Relaxed structures: PbO2

In PbO2, one Pb atom in 8 was replaced by Co, Ni or Pt. All runs used one cell of 24 atoms, in which the atoms and the lattice relaxed.

Co substituting for Pb in PbO2 (Pa-3), 1 in 8, spin-polarized, relaxed in r2SCAN:
{"group": "R-3", "cell": {"a": 7.402, "c": 18.576}, "sites": [["Co", "3a", 0, 0, 0], ["O", "6c", 0, 0, 0.1798], ["O", "6c", 0, 0, 0.3317], ["O", "18f", 0.0407, 0.2421, 0.9468], ["O", "18f", 0.0504, 0.4571, 0.1112], ["Pb", "3b", 0, 0, 0.5], ["Pb", "9d", 0, 0.5, 0.5], ["Pb", "9e", 0, 0.5, 0]]}

Co substituting for Pb in PbO2 (Pa-3), 1 in 8, spin-polarized, relaxed in PBEsol:
{"group": "R-3", "cell": {"a": 7.411, "c": 18.659}, "sites": [["Co", "3a", 0, 0, 0], ["O", "6c", 0, 0, 0.1805], ["O", "6c", 0, 0, 0.3325], ["O", "18f", 0.0401, 0.2389, 0.9472], ["O", "18f", 0.0473, 0.4611, 0.1118], ["Pb", "3b", 0, 0, 0.5], ["Pb", "9d", 0, 0.5, 0.5], ["Pb", "9e", 0, 0.5, 0]]}

Co substituting for Pb in PbO2 (Pa-3), 1 in 8, spin-polarized, relaxed in r2SCAN+rVV10:
{"group": "R-3", "cell": {"a": 7.378, "c": 18.508}, "sites": [["Co", "3a", 0, 0, 0], ["O", "6c", 0, 0, 0.1803], ["O", "6c", 0, 0, 0.3317], ["O", "18f", 0.0397, 0.2417, 0.9466], ["O", "18f", 0.0505, 0.4568, 0.1112], ["Pb", "3b", 0, 0, 0.5], ["Pb", "9d", 0, 0.5, 0.5], ["Pb", "9e", 0, 0.5, 0]]}

Ni substituting for Pb in PbO2 (Pa-3), 1 in 8, relaxed in r2SCAN:
{"group": "R-3", "cell": {"a": 7.404, "c": 18.555}, "sites": [["Ni", "3a", 0, 0, 0], ["O", "6c", 0, 0, 0.1793], ["O", "6c", 0, 0, 0.3323], ["O", "18f", 0.0407, 0.2439, 0.9469], ["O", "18f", 0.0486, 0.4591, 0.1116], ["Pb", "3b", 0, 0, 0.5], ["Pb", "9d", 0, 0.5, 0.5], ["Pb", "9e", 0, 0.5, 0]]}

Ni substituting for Pb in PbO2 (Pa-3), 1 in 8, relaxed in PBEsol:
{"group": "R-3", "cell": {"a": 7.416, "c": 18.58}, "sites": [["Ni", "3a", 0, 0, 0], ["O", "6c", 0, 0, 0.1801], ["O", "6c", 0, 0, 0.3337], ["O", "18f", 0.0405, 0.2425, 0.9473], ["O", "18f", 0.0456, 0.4629, 0.1123], ["Pb", "3b", 0, 0, 0.5], ["Pb", "9d", 0, 0.5, 0.5], ["Pb", "9e", 0, 0.5, 0]]}

Ni substituting for Pb in PbO2 (Pa-3), 1 in 8, relaxed in r2SCAN+rVV10:
{"group": "R-3", "cell": {"a": 7.381, "c": 18.484}, "sites": [["Ni", "3a", 0, 0, 0], ["O", "6c", 0, 0, 0.1797], ["O", "6c", 0, 0, 0.3324], ["O", "18f", 0.0396, 0.7962, 0.9468], ["O", "18f", 0.0487, 0.5899, 0.1116], ["Pb", "3b", 0, 0, 0.5], ["Pb", "9d", 0, 0.5, 0.5], ["Pb", "9e", 0, 0.5, 0]]}

Ni substituting for Pb in PbO2 (Pa-3), 1 in 8, relaxed in HSE03:
{"group": "R-3", "cell": {"a": 7.359, "c": 18.403}, "sites": [["Ni", "3a", 0, 0, 0], ["O", "6c", 0, 0, 0.1785], ["O", "6c", 0, 0, 0.3315], ["O", "18f", 0.0419, 0.796, 0.9468], ["O", "18f", 0.0506, 0.5942, 0.1113], ["Pb", "3b", 0, 0, 0.5], ["Pb", "9d", 0, 0.5, 0.5], ["Pb", "9e", 0, 0.5, 0]]}

Pt substituting for Pb in PbO2 (Pa-3), 1 in 8, relaxed in r2SCAN:
{"group": "R-3", "cell": {"a": 7.469, "c": 18.641}, "sites": [["O", "6c", 0, 0, 0.1764], ["O", "6c", 0, 0, 0.3323], ["O", "18f", 0.048, 0.2569, 0.9465], ["O", "18f", 0.0519, 0.4525, 0.1113], ["Pb", "3b", 0, 0, 0.5], ["Pb", "9d", 0, 0.5, 0.5], ["Pb", "9e", 0, 0.5, 0], ["Pt", "3a", 0, 0, 0]]}

Pt substituting for Pb in PbO2 (Pa-3), 1 in 8, relaxed in PBEsol:
{"group": "R-3", "cell": {"a": 7.474, "c": 18.755}, "sites": [["O", "6c", 0, 0, 0.1767], ["O", "6c", 0, 0, 0.3331], ["O", "18f", 0.0491, 0.4566, 0.1118], ["O", "18f", 0.0513, 0.255, 0.9472], ["Pb", "3b", 0, 0, 0.5], ["Pb", "9d", 0, 0.5, 0.5], ["Pb", "9e", 0, 0.5, 0], ["Pt", "3a", 0, 0, 0]]}

Pt substituting for Pb in PbO2 (Pa-3), 1 in 8, relaxed in r2SCAN+rVV10:
{"group": "R-3", "cell": {"a": 7.446, "c": 18.569}, "sites": [["O", "6c", 0, 0, 0.1767], ["O", "6c", 0, 0, 0.3322], ["O", "18f", 0.0469, 0.2567, 0.9464], ["O", "18f", 0.0522, 0.4519, 0.1113], ["Pb", "3b", 0, 0, 0.5], ["Pb", "9d", 0, 0.5, 0.5], ["Pb", "9e", 0, 0.5, 0], ["Pt", "3a", 0, 0, 0]]}
